Relaxed point defects in GeSb4Te7 (P-3m1)

Each is one defect in a periodic cell, named by the atoms that it adds and removes. Nearby atoms may have rearranged, and its site needn't be the most stable one. Unless it was free, the lattice is the bulk crystal's, which may come from another functional.

One Te vacancy (Ge7Sb28Te48), relaxed in HSE06:
83
Lattice="-8.5406 -7.3964 0 2.1351 -11.0945 0 -2.1351 -3.6982 24.0559" pbc="T T T"
Ge -6.434 -11.122 0.016
Ge -2.151 -11.101 0.03
Ge -4.275 -7.392 0
Te -6.382 -13.543 1.661
Te -2.117 -13.542 1.66
Te -4.255 -9.856 1.66
Te 0.01 -9.849 1.656
Te -6.385 -6.154 1.665
Te -2.123 -6.156 1.657
Te 0.015 -2.454 1.664
Sb -6.416 -16.042 3.649
Sb -4.288 -12.345 3.625
Sb -6.431 -8.637 3.632
Sb -2.149 -8.646 3.633
Sb -4.293 -4.954 3.632
Sb -0.013 -4.929 3.642
Sb -0.02 -12.334 3.651
Te -6.412 -18.473 5.302
Te -4.289 -14.788 5.3
Te -6.427 -11.081 5.295
Te -2.152 -11.075 5.305
Te -4.287 -7.377 5.292
Te -0.017 -7.378 5.302
Te -2.151 -3.681 5.303
Te -2.069 -13.583 8.312
Te -6.383 -13.577 8.352
Te 0.057 -9.852 8.417
Te -8.523 -9.845 8.411
Te -4.259 -9.84 8.37
Te -6.347 -6.214 8.432
Te -2.108 -6.174 8.435
Sb -4.255 -12.335 9.78
Sb 0.08 -12.268 10.03
Sb -4.275 -4.942 10.042
Sb -6.474 -16.079 10.089
Sb -8.575 -12.356 10.129
Sb -6.496 -8.644 10.171
Sb -2.293 -8.528 10.225
Te -6.392 -18.481 11.955
Te 0.001 -7.385 11.967
Te -4.35 -7.335 12.035
Te -2.109 -3.689 12.049
Te -4.216 -14.75 12.066
Te -6.361 -11.176 12.115
Te -2.096 -11.047 12.158
Sb -6.302 -13.643 13.941
Sb -2.102 -6.133 13.943
Sb -2.162 -13.586 13.997
Sb -0.211 -9.998 13.971
Sb -8.491 -9.901 14.017
Sb -4.421 -16.936 14.063
Sb -4.375 -9.792 14.094
Te -2.191 -16.023 15.618
Te -8.538 -12.336 15.614
Te -4.318 -12.328 15.635
Te -0.024 -12.325 15.67
Te -6.46 -8.555 15.688
Te -2.168 -8.615 15.667
Te -6.344 -18.479 18.746
Te -8.464 -14.807 18.745
Te -6.347 -11.112 18.745
Te -2.08 -11.099 18.744
Te -4.213 -7.405 18.748
Te -4.209 -14.809 18.751
Te -2.081 -3.704 18.751
Sb -8.503 -17.255 20.395
Sb -4.265 -17.263 20.407
Sb -6.391 -13.574 20.39
Sb -2.112 -13.551 20.409
Sb -8.534 -9.89 20.412
Sb -4.257 -9.879 20.414
Sb -2.145 -6.172 20.436
Te -8.506 -19.723 22.385
Te -6.374 -16.029 22.385
Te -2.09 -16.031 22.38
Te -8.506 -12.312 22.375
Te -4.231 -12.321 22.387
Te -6.369 -8.632 22.392
Te -2.107 -8.619 22.382
Ge -6.406 -18.489 24.045
Ge -2.16 -11.124 24.045
Ge -4.272 -7.422 24.033
Ge -2.136 -3.716 24.017

One Ge vacancy (Ge6Sb28Te49), relaxed in r2SCAN+rVV10:
83
Lattice="8.5407 7.3965 0 10.6759 -3.6982 0 -4.2703 0 -24.0549" pbc="T T T"
Ge 8.507 -0.028 -24.03
Ge 10.741 3.689 -24.028
Ge 6.401 3.759 -24.033
Te 4.287 -2.466 -22.402
Te -2.14 1.227 -22.397
Te 2.136 1.234 -22.401
Te 6.419 1.222 -22.384
Te 10.682 1.25 -22.389
Te 4.27 4.945 -22.399
Te 8.528 4.926 -22.387
Sb 2.26 -1.257 -20.494
Sb -0.073 2.376 -20.499
Sb 4.235 2.588 -20.503
Sb 8.541 2.469 -20.414
Sb 6.438 6.172 -20.351
Sb 6.391 -1.201 -20.343
Sb 12.807 2.442 -20.347
Te 0.004 0.01 -18.72
Te 4.267 -0.001 -18.718
Te 8.541 -0.008 -18.71
Te 2.149 3.697 -18.722
Te 6.408 3.706 -18.714
Te 10.689 3.698 -18.711
Te 14.951 3.695 -18.671
Te 8.534 -2.464 -15.729
Te 2.134 1.235 -15.725
Te 6.401 1.233 -15.728
Te 10.678 1.234 -15.727
Te 4.27 4.934 -15.726
Te 8.538 4.936 -15.731
Te 12.809 4.929 -15.726
Sb 2.137 -1.232 -14.025
Sb 6.409 -1.237 -14.026
Sb 10.674 -1.23 -14.023
Sb 4.273 2.47 -14.024
Sb 8.545 2.468 -14.025
Sb 12.815 2.473 -14.015
Sb 6.401 6.164 -14.022
Te 0 0.001 -12.029
Te 4.271 0.002 -12.026
Te 8.539 0.001 -12.029
Te 2.134 3.698 -12.028
Te 6.407 3.697 -12.027
Te 10.675 3.696 -12.03
Te 14.945 3.698 -12.027
Sb 8.547 -2.463 -10.032
Sb 2.134 1.23 -10.041
Sb 6.402 1.234 -10.031
Sb 10.675 1.232 -10.032
Sb 4.273 4.932 -10.033
Sb 8.539 4.939 -10.031
Sb 12.809 4.935 -10.032
Te 2.137 -1.231 -8.33
Te 6.407 -1.237 -8.325
Te 10.676 -1.236 -8.33
Te 4.269 2.465 -8.329
Te 8.545 2.466 -8.328
Te 12.811 2.465 -8.331
Te 6.411 6.162 -8.326
Te -0.006 0.004 -5.383
Te 4.26 0.003 -5.345
Te 8.539 -0.007 -5.34
Te 12.798 0.004 -5.333
Te 6.409 3.709 -5.343
Te 10.679 3.702 -5.336
Te 14.944 3.692 -5.336
Sb 8.507 -2.466 -3.7
Sb 2.145 1.259 -3.715
Sb 8.562 4.91 -3.709
Sb 6.41 1.237 -3.638
Sb 15.028 1.327 -3.558
Sb 12.691 4.958 -3.561
Sb 10.715 1.117 -3.549
Te 6.42 -1.224 -1.668
Te 10.678 -1.243 -1.654
Te 4.266 2.452 -1.666
Te 8.529 2.477 -1.668
Te 12.81 2.467 -1.653
Te 17.088 2.473 -1.657
Te 10.662 6.168 -1.652
Ge 8.559 -0.052 -0.028
Ge 4.212 0.021 -0.022
Ge 6.442 3.732 -0.025

One interstitial Be atom (BeGe7Sb28Te49, charge +2), relaxed in r2SCAN+rVV10:
85
Lattice="-8.5407 -7.3964 0 2.1352 -11.0947 0 -2.1352 -3.6982 24.0549" pbc="T T T"
Te -6.418 -13.543 1.638
Te -0.008 -9.839 1.649
Te -6.406 -6.16 1.632
Te -2.152 -6.133 1.64
Te -0.01 -2.452 1.625
Te -2.125 -13.522 1.676
Te -4.295 -9.861 1.676
Sb -0.151 -12.437 3.527
Sb -4.304 -12.131 3.537
Sb -1.959 -8.674 3.502
Sb -6.389 -15.986 3.623
Sb -6.46 -8.623 3.628
Sb -4.27 -4.943 3.621
Sb -0.013 -4.924 3.687
Te -2.157 -11.054 5.283
Te -6.445 -11.046 5.345
Te -0.018 -7.385 5.335
Te -2.192 -3.687 5.346
Te -6.339 -18.381 5.41
Te -4.293 -14.884 5.403
Te -4.413 -7.324 5.399
Be -6.432 -6.146 6.186
Te -6.39 -13.565 8.374
Te -2.094 -13.549 8.379
Te -8.517 -9.864 8.371
Te -4.252 -9.878 8.377
Te 0.005 -9.846 8.379
Te -2.118 -6.15 8.38
Te -4.238 -17.262 8.594
Sb -8.536 -12.319 10.076
Sb -4.267 -12.328 10.085
Sb 0.015 -12.295 10.085
Sb -2.151 -8.613 10.094
Sb -6.496 -15.963 10.161
Sb -6.407 -8.746 10.158
Sb -4.16 -4.843 10.17
Te -6.403 -18.488 12.08
Te -4.274 -14.784 12.089
Te -6.402 -11.114 12.069
Te -2.136 -11.09 12.069
Te -4.275 -7.386 12.082
Te -0.023 -7.375 12.072
Te -2.104 -3.674 12.074
Sb -4.279 -17.26 14.022
Sb -2.136 -13.559 14.024
Sb -4.255 -9.864 14.017
Sb -0.002 -9.878 14.011
Sb -6.407 -13.589 14.076
Sb -8.512 -9.849 14.078
Sb -2.161 -6.157 14.069
Te -6.439 -16.018 15.749
Te -2.167 -16.014 15.742
Te -4.28 -12.32 15.742
Te -0.009 -12.304 15.736
Te -6.419 -8.615 15.749
Te -2.158 -8.618 15.734
Te -8.562 -12.315 15.768
Te -4.241 -14.796 18.636
Te -6.375 -18.491 18.674
Te -8.514 -14.798 18.667
Te -6.374 -11.092 18.673
Te -2.111 -11.091 18.659
Te -4.23 -7.397 18.67
Te -2.104 -3.684 18.651
Sb -8.533 -17.262 20.344
Sb -4.247 -17.226 20.333
Sb -6.391 -13.559 20.337
Sb -2.152 -13.542 20.313
Sb -8.524 -9.848 20.337
Sb -2.106 -6.129 20.326
Sb -4.267 -9.839 20.352
Te -8.556 -19.721 22.377
Te -6.395 -16.033 22.37
Te -2.134 -16.011 22.374
Te -8.514 -12.329 22.364
Te -4.256 -12.323 22.359
Te -6.407 -8.621 22.361
Te -2.128 -8.604 22.362
Ge -6.527 -18.529 23.967
Ge -8.543 -14.797 23.995
Ge -4.266 -14.779 23.956
Ge -10.603 -11.166 23.971
Ge -2.139 -11.053 23.978
Ge -6.377 -10.97 23.996
Ge -4.228 -7.383 23.986

One interstitial Be atom (BeGe7Sb28Te49), relaxed in r2SCAN+rVV10:
85
Lattice="-8.5407 -7.3964 0 2.1352 -11.0947 0 -2.1352 -3.6982 24.0549" pbc="T T T"
Ge -4.269 -14.79 -0.001
Ge -2.139 -11.097 0
Ge -0.007 -7.392 0.001
Te -6.417 -13.561 1.662
Te -2.145 -13.553 1.67
Te -4.286 -9.856 1.669
Te -0.01 -9.849 1.666
Te -6.416 -6.162 1.662
Te -2.14 -6.158 1.662
Te -0.016 -2.463 1.666
Sb -6.428 -16.03 3.647
Sb -4.292 -12.338 3.646
Sb -2.164 -8.622 3.65
Sb -4.3 -4.935 3.644
Sb -0.016 -4.924 3.642
Sb -0.004 -12.327 3.653
Sb -6.426 -8.626 3.658
Te -6.449 -11.079 5.339
Te -2.182 -11.077 5.326
Te -0.034 -7.378 5.336
Te -2.179 -3.689 5.331
Te -6.438 -18.464 5.369
Te -4.303 -14.798 5.353
Te -4.329 -7.376 5.365
Te -6.37 -13.509 8.298
Te -2.039 -13.471 8.306
Te -4.28 -9.954 8.331
Te -8.566 -9.906 8.277
Te -0.135 -9.83 8.296
Te -2.05 -6.163 8.289
Te -4.231 -17.261 8.642
Sb -6.651 -15.923 9.911
Sb -4.047 -4.785 9.931
Sb -8.517 -12.322 10.019
Sb 0.032 -12.215 10.038
Sb -6.462 -8.911 9.963
Sb -4.23 -12.4 10.064
Sb -2.283 -8.594 10.059
Be -4.315 -17.263 11.186
Te -6.323 -18.429 12.048
Te -4.257 -14.909 12.002
Te -6.385 -11.188 12.036
Te -2.124 -11.077 12.021
Te -0.075 -7.378 11.991
Te -4.392 -7.338 12.007
Te -2.043 -3.639 12.012
Sb -2.063 -13.578 13.938
Sb -6.408 -13.602 13.972
Sb -8.482 -9.873 14.014
Sb -4.279 -9.922 14.02
Sb -2.115 -6.106 13.986
Sb -0.017 -9.823 14.051
Sb -4.225 -17.256 14.444
Te -8.545 -12.369 15.683
Te -4.282 -12.371 15.659
Te -0.012 -12.311 15.665
Te -2.197 -8.612 15.685
Te -6.488 -16.002 15.808
Te -6.409 -8.734 15.811
Te -4.159 -4.844 15.802
Te -6.375 -18.514 18.692
Te -8.518 -14.803 18.694
Te -4.233 -14.803 18.686
Te -6.367 -11.134 18.694
Te -2.091 -11.106 18.676
Te -4.225 -7.405 18.689
Te -2.073 -3.698 18.699
Sb -8.528 -17.255 20.39
Sb -4.248 -17.257 20.386
Sb -6.392 -13.567 20.393
Sb -2.116 -13.549 20.38
Sb -8.517 -9.856 20.396
Sb -4.25 -9.864 20.382
Sb -2.114 -6.15 20.395
Te -8.527 -19.733 22.381
Te -6.399 -16.035 22.397
Te -2.133 -16.029 22.387
Te -8.531 -12.335 22.388
Te -4.261 -12.329 22.379
Te -6.39 -8.63 22.387
Te -2.126 -8.631 22.382
Ge -8.539 -22.185 24.043
Ge -8.535 -14.797 24.049
Ge -4.269 -7.396 24.049
Ge -6.401 -11.082 24.051

One interstitial Be atom (BeGe7Sb28Te49, charge +1, atomic moments summing to 0.5 μB), relaxed in r2SCAN+rVV10:
85
Lattice="-8.5407 -7.3964 0 2.1352 -11.0947 0 -2.1352 -3.6982 24.0549" pbc="T T T"
Te -6.417 -13.558 1.657
Te -2.146 -13.552 1.663
Te -4.285 -9.855 1.662
Te -0.013 -9.851 1.658
Te -6.418 -6.16 1.658
Te -2.143 -6.158 1.657
Te -0.016 -2.459 1.659
Sb -6.426 -16.031 3.645
Sb -4.29 -12.339 3.645
Sb -2.163 -8.617 3.647
Sb -4.299 -4.936 3.643
Sb -0.015 -4.924 3.639
Sb -0.003 -12.324 3.651
Sb -6.424 -8.62 3.653
Te -6.447 -11.077 5.339
Te -2.181 -11.076 5.331
Te -0.035 -7.377 5.338
Te -2.178 -3.688 5.334
Te -6.436 -18.463 5.372
Te -4.307 -14.799 5.356
Te -4.329 -7.373 5.371
Te -6.38 -13.521 8.278
Te -2.039 -13.494 8.281
Te -8.559 -9.909 8.268
Te -4.269 -9.947 8.295
Te -0.101 -9.83 8.283
Te -2.064 -6.168 8.282
Te -4.234 -17.265 8.644
Sb -6.645 -15.909 9.944
Sb -4.231 -12.394 10.032
Sb -8.518 -12.327 10.023
Sb 0.036 -12.235 10.016
Sb -6.445 -8.913 9.963
Sb -2.252 -8.608 10.033
Sb -4.025 -4.779 9.962
Be -4.301 -17.254 11.193
Te -6.318 -18.436 12.035
Te -4.266 -14.897 12.01
Te -6.382 -11.189 12.033
Te -2.125 -11.088 12.024
Te -0.083 -7.377 12.003
Te -4.375 -7.338 11.998
Te -2.045 -3.639 12.025
Sb -6.424 -13.617 13.999
Sb -2.081 -13.565 13.967
Sb -8.469 -9.87 14.027
Sb -4.268 -9.908 14.011
Sb -0.015 -9.839 14.036
Sb -2.147 -6.112 14.015
Sb -4.243 -17.263 14.408
Te -4.281 -12.356 15.67
Te -8.555 -12.347 15.703
Te -0.008 -12.316 15.678
Te -2.181 -8.62 15.7
Te -6.48 -16.006 15.822
Te -6.403 -8.711 15.832
Te -4.202 -4.858 15.822
Te -6.377 -18.511 18.696
Te -8.521 -14.802 18.7
Te -4.236 -14.801 18.693
Te -6.368 -11.131 18.7
Te -2.095 -11.11 18.683
Te -4.228 -7.407 18.695
Te -2.075 -3.7 18.703
Sb -8.532 -17.255 20.393
Sb -4.253 -17.256 20.385
Sb -6.394 -13.566 20.397
Sb -2.114 -13.55 20.388
Sb -8.516 -9.857 20.401
Sb -4.252 -9.865 20.388
Sb -2.119 -6.152 20.399
Te -8.529 -19.73 22.376
Te -6.398 -16.034 22.389
Te -2.132 -16.029 22.379
Te -8.532 -12.334 22.379
Te -4.261 -12.329 22.376
Te -6.394 -8.633 22.38
Te -2.129 -8.631 22.377
Ge -8.538 -14.796 24.044
Ge -4.275 -14.792 24.048
Ge -0.003 -14.79 24.036
Ge -6.402 -11.085 24.045
Ge -4.269 -7.393 24.044
Ge -6.403 -18.486 24.05
Ge -2.14 -11.092 24.051

One interstitial Li atom (Ge16LiSb64Te112, charge +1), relaxed in r2SCAN+rVV10:
193
Lattice="17.0814 0 0 8.5407 14.7929 0 0 0 24.0549" pbc="T T T"
Te 2.124 1.226 1.641
Te 6.411 1.225 1.641
Te 4.267 4.938 1.64
Te 10.675 1.222 1.658
Te 14.94 1.223 1.66
Te 8.537 4.928 1.657
Te 12.805 4.923 1.662
Te 17.075 4.927 1.657
Te 6.397 8.632 1.658
Te 10.669 8.623 1.664
Te 14.94 8.624 1.663
Te 19.215 8.631 1.657
Te 8.53 12.323 1.66
Te 12.806 12.322 1.658
Te 17.083 12.321 1.657
Te 21.348 12.323 1.658
Sb 4.276 2.468 3.519
Sb 8.571 2.439 3.635
Sb 17.061 2.44 3.638
Sb 6.396 6.201 3.638
Sb 19.231 6.198 3.64
Sb 10.642 13.557 3.638
Sb 14.983 13.557 3.639
Sb 12.813 2.466 3.668
Sb 10.678 6.164 3.671
Sb 14.947 6.164 3.668
Sb 8.542 9.864 3.669
Sb 12.812 9.864 3.669
Sb 17.082 9.862 3.669
Sb 21.354 9.871 3.675
Sb 19.225 13.558 3.672
Sb 23.481 13.557 3.673
Te 6.412 3.7 5.308
Te 19.193 3.703 5.315
Te 12.802 14.77 5.317
Te 10.665 3.687 5.365
Te 14.938 3.688 5.363
Te 8.524 7.391 5.364
Te 12.8 7.391 5.372
Te 17.074 7.391 5.363
Te 21.341 7.399 5.367
Te 10.662 11.094 5.363
Te 14.938 11.092 5.363
Te 19.205 11.089 5.377
Te 23.476 11.091 5.379
Te 17.078 14.785 5.365
Te 21.341 14.787 5.379
Te 25.604 14.785 5.365
Li 4.261 2.467 6.872
Te 2.124 1.232 8.436
Te 6.421 1.234 8.431
Te 10.678 1.245 8.387
Te 14.951 1.246 8.387
Te 8.549 4.944 8.385
Te 12.816 4.942 8.377
Te 17.079 4.945 8.385
Te 4.273 4.955 8.432
Te 6.41 8.635 8.386
Te 10.681 8.641 8.376
Te 14.951 8.64 8.377
Te 19.218 8.635 8.386
Te 8.548 12.338 8.387
Te 12.816 12.326 8.387
Te 17.082 12.337 8.386
Te 21.354 12.338 8.387
Sb 8.563 2.498 10.114
Sb 12.807 2.474 10.088
Sb 17.05 2.498 10.116
Sb 6.436 6.18 10.115
Sb 10.681 6.177 10.085
Sb 14.936 6.177 10.086
Sb 19.179 6.18 10.113
Sb 8.538 9.869 10.088
Sb 12.809 9.86 10.087
Sb 17.078 9.868 10.087
Sb 21.347 9.867 10.09
Sb 10.681 13.531 10.116
Sb 14.935 13.535 10.111
Sb 19.21 13.569 10.092
Sb 23.483 13.569 10.091
Sb 4.264 2.474 10.228
Te 8.536 0.009 12.075
Te 12.808 0.01 12.071
Te 17.081 0.008 12.075
Te 6.413 3.71 12.088
Te 10.679 3.714 12.072
Te 14.937 3.714 12.074
Te 19.202 3.711 12.088
Te 8.546 7.405 12.075
Te 12.808 7.402 12.076
Te 17.069 7.405 12.077
Te 21.35 7.4 12.076
Te 10.676 11.092 12.076
Te 14.943 11.094 12.075
Te 19.212 11.1 12.072
Te 23.486 11.1 12.071
Te 12.81 14.788 12.088
Sb 10.673 1.238 14.041
Sb 14.941 1.238 14.041
Sb 6.4 8.641 14.042
Sb 19.215 8.639 14.042
Sb 8.533 12.335 14.041
Sb 17.081 12.335 14.042
Sb 21.347 12.336 14.039
Sb 2.128 1.236 14.069
Sb 6.408 1.236 14.07
Sb 4.268 4.942 14.069
Sb 8.544 4.942 14.074
Sb 12.807 4.937 14.061
Sb 17.069 4.944 14.076
Sb 10.673 8.635 14.06
Sb 14.942 8.636 14.055
Sb 12.809 12.324 14.072
Te 17.074 9.866 15.749
Te 21.343 9.868 15.745
Te 19.208 13.566 15.745
Te 23.478 13.565 15.743
Te 4.263 2.468 15.765
Te 8.538 2.469 15.761
Te 12.803 2.467 15.752
Te 17.069 2.467 15.759
Te 6.4 6.173 15.761
Te 10.674 6.17 15.766
Te 14.93 6.171 15.767
Te 19.209 6.171 15.759
Te 8.531 9.868 15.751
Te 12.802 9.858 15.764
Te 10.665 13.56 15.758
Te 14.941 13.561 15.76
Te 0.005 0.004 18.664
Te 4.276 0.005 18.663
Te 8.547 0.005 18.663
Te 12.815 0.011 18.654
Te 2.141 3.703 18.663
Te 6.413 3.704 18.664
Te 10.685 3.706 18.664
Te 14.951 3.704 18.664
Te 4.276 7.401 18.663
Te 8.55 7.403 18.664
Te 12.818 7.402 18.672
Te 17.084 7.402 18.664
Te 6.416 11.097 18.654
Te 10.681 11.098 18.665
Te 14.951 11.097 18.665
Te 19.216 11.097 18.655
Sb 21.348 12.324 20.327
Sb 2.134 1.23 20.36
Sb 6.4 1.231 20.36
Sb 10.673 1.236 20.356
Sb 14.941 1.235 20.353
Sb 4.267 4.925 20.361
Sb 8.538 4.927 20.36
Sb 12.807 4.927 20.372
Sb 17.077 4.927 20.36
Sb 6.408 8.622 20.355
Sb 10.672 8.623 20.371
Sb 14.941 8.623 20.374
Sb 19.205 8.621 20.354
Sb 8.543 12.317 20.354
Sb 12.808 12.323 20.36
Sb 17.071 12.319 20.354
Te 4.273 2.469 22.36
Te 8.547 2.467 22.363
Te 12.812 2.466 22.368
Te 17.08 2.466 22.364
Te 6.408 6.174 22.363
Te 10.677 6.167 22.37
Te 14.947 6.166 22.371
Te 19.219 6.174 22.365
Te 8.539 9.867 22.368
Te 12.811 9.866 22.371
Te 17.087 9.869 22.369
Te 21.355 9.873 22.365
Te 10.674 13.561 22.364
Te 14.952 13.561 22.364
Te 19.225 13.563 22.366
Te 23.485 13.562 22.366
Ge 6.421 3.707 24.018
Ge 10.677 3.698 24.046
Ge 14.946 3.7 24.047
Ge 19.202 3.706 24.018
Ge 8.544 7.395 24.047
Ge 12.81 7.395 24.048
Ge 17.076 7.396 24.046
Ge 21.351 7.422 24.011
Ge 10.678 11.09 24.048
Ge 14.943 11.089 24.046
Ge 19.228 11.099 24.031
Ge 23.476 11.1 24.023
Ge 12.811 14.774 24.019
Ge 17.105 14.775 24.01
Ge 21.356 14.778 24.022
Ge 25.604 14.779 24.01

One interstitial N atom (Ge7NSb28Te49, charge -3), relaxed in r2SCAN+rVV10:
85
Lattice="-8.5407 -7.3964 0 2.1352 -11.0947 0 -2.1352 -3.6982 24.0549" pbc="T T T"
Ge -6.367 -11.185 0.016
Ge -0.108 -7.37 0.019
Ge -2.049 -3.649 0.037
Ge -2.141 -11.104 0.099
Te -6.434 -6.152 1.355
Te -6.438 -13.564 1.591
Te -2.231 -13.601 1.566
Te 0.018 -9.896 1.587
Te -4.285 -9.763 1.577
Te -2.172 -6.132 1.582
Te 0 -2.447 1.622
Sb -0.131 -12.529 3.571
Sb -4.363 -12.156 3.553
Sb -1.966 -8.633 3.606
Sb 0.021 -4.936 3.724
Sb -6.005 -16.27 4.001
Sb -6.431 -8.19 4.089
Sb -4.669 -5.181 4.073
N -6.432 -6.161 4.665
Te -2.2 -11.074 5.245
Te -4.272 -14.358 5.445
Te -6.444 -11.138 5.373
Te -0.005 -7.371 5.378
Te -2.147 -3.697 5.364
Te -6.825 -18.713 5.47
Te -3.924 -7.636 5.565
Te -6.378 -6.164 8.319
Te -6.401 -13.579 8.396
Te -2.074 -13.553 8.381
Te -8.49 -9.892 8.399
Te -4.244 -9.912 8.398
Te 0.007 -9.848 8.386
Te -2.087 -6.138 8.394
Sb -6.378 -16.01 10.087
Sb -8.533 -12.318 10.117
Sb -4.258 -12.339 10.089
Sb 0.019 -12.306 10.095
Sb -6.402 -8.619 10.082
Sb -2.129 -8.617 10.096
Sb -4.264 -4.933 10.077
Te -6.385 -18.488 12.061
Te -8.534 -14.797 12.068
Te -4.264 -14.799 12.065
Te -6.393 -11.09 12.069
Te -2.132 -11.092 12.052
Te -4.269 -7.386 12.071
Te -2.137 -3.692 12.066
Sb -8.529 -9.867 14.04
Sb 0.006 -9.865 14.047
Sb -2.131 -6.174 14.035
Sb -4.266 -17.262 14.051
Sb -6.4 -13.568 14.051
Sb -2.121 -13.566 14.058
Sb -4.268 -9.869 14.052
Te -8.552 -12.322 15.742
Te -2.148 -8.622 15.747
Te -6.433 -16.022 15.755
Te -4.289 -12.315 15.752
Te -0.013 -12.319 15.753
Te -6.418 -8.622 15.754
Te -4.285 -4.923 15.753
Te -6.388 -18.493 18.617
Te -8.51 -14.796 18.62
Te -4.248 -14.805 18.601
Te -6.385 -11.098 18.609
Te -2.096 -11.116 18.616
Te -4.254 -7.412 18.606
Te -2.109 -3.733 18.594
Sb -4.257 -17.249 20.33
Sb -6.406 -13.56 20.327
Sb -2.123 -13.565 20.321
Sb -4.251 -9.887 20.334
Sb -2.163 -6.154 20.345
Sb -8.514 -17.231 20.356
Sb -8.542 -9.861 20.353
Te -6.413 -8.618 22.236
Te -8.56 -19.721 22.252
Te -6.416 -16.01 22.253
Te -2.156 -16.046 22.251
Te -8.548 -12.339 22.251
Te -4.251 -12.326 22.253
Te -2.135 -8.634 22.296
Ge -6.431 -18.544 23.936
Ge -10.641 -11.088 23.943
Ge -6.403 -11.042 23.934

One interstitial N atom (Ge7NSb28Te49, charge -1), relaxed in r2SCAN+rVV10:
85
Lattice="-8.5407 -7.3964 0 2.1352 -11.0947 0 -2.1352 -3.6982 24.0549" pbc="T T T"
Ge -2.113 -11.098 0
Te -0.027 -2.598 1.445
Te -2.192 -13.622 1.537
Te -6.399 -13.607 1.608
Te -4.273 -9.881 1.571
Te -0.005 -9.888 1.591
Te -6.473 -6.194 1.592
Te -2.188 -6.21 1.57
Sb 0.175 -12.506 3.499
Sb -6.791 -8.801 3.491
Sb -4.262 -12.332 3.573
Sb -4.293 -5.067 3.581
Sb -0.049 -5.029 3.587
Sb -2.23 -8.714 3.652
Sb -6.379 -15.99 3.996
N -8.647 -8.304 4.31
Te -6.47 -11.154 5.26
Te -2.094 -11.122 5.289
Te -4.351 -7.443 5.261
Te -2.177 -3.764 5.263
Te -4.208 -14.689 5.365
Te -0.084 -7.352 5.367
Te -6.237 -18.135 5.888
Te -4.17 -17.11 8.437
Te -6.357 -13.479 8.383
Te -2.067 -13.469 8.399
Te -8.498 -9.782 8.357
Te -4.213 -9.774 8.367
Te -0.006 -9.737 8.416
Te -2.101 -6.076 8.398
Sb -6.374 -15.907 10.119
Sb -8.523 -12.233 10.078
Sb -4.248 -12.212 10.09
Sb 0.036 -12.202 10.097
Sb -6.375 -8.532 10.073
Sb -2.121 -8.517 10.124
Sb -4.21 -4.782 10.158
Te -6.373 -18.396 12.065
Te -8.532 -14.69 12.084
Te -4.245 -14.691 12.075
Te -6.38 -10.998 12.057
Te -2.114 -11.002 12.079
Te -4.267 -7.301 12.09
Te -2.087 -3.587 12.077
Sb -4.248 -9.779 14.024
Sb 0.022 -9.772 14.034
Sb -2.119 -6.092 14.037
Sb -4.247 -17.171 14.051
Sb -6.39 -13.47 14.057
Sb -2.105 -13.478 14.059
Sb -8.509 -9.77 14.052
Te -6.415 -15.926 15.738
Te -8.543 -12.233 15.742
Te -4.272 -12.232 15.733
Te 0.008 -12.233 15.742
Te -6.406 -8.534 15.748
Te -2.136 -8.546 15.732
Te -2.142 -15.933 15.755
Te -6.384 -18.535 18.604
Te -8.514 -14.836 18.632
Te -4.252 -14.83 18.615
Te -6.391 -11.16 18.618
Te -2.111 -11.147 18.623
Te -4.228 -7.452 18.59
Te -2.138 -3.762 18.614
Sb -8.527 -17.306 20.313
Sb -4.274 -17.318 20.272
Sb -6.423 -13.638 20.342
Sb -8.585 -9.964 20.289
Sb -4.277 -9.936 20.293
Sb -2.171 -6.228 20.344
Sb -2.162 -13.606 20.353
Te -8.562 -19.78 22.279
Te -6.391 -16.092 22.261
Te -2.147 -16.077 22.27
Te -8.55 -12.37 22.271
Te -4.281 -12.349 22.294
Te -6.435 -8.688 22.256
Te -2.134 -8.694 22.284
Ge -8.508 -14.991 23.928
Ge -0.067 -14.825 23.939
Ge -4.406 -7.547 23.897
Ge -6.418 -18.586 24.032
Ge -2.176 -11.236 23.967
Ge -6.524 -11.137 24.029
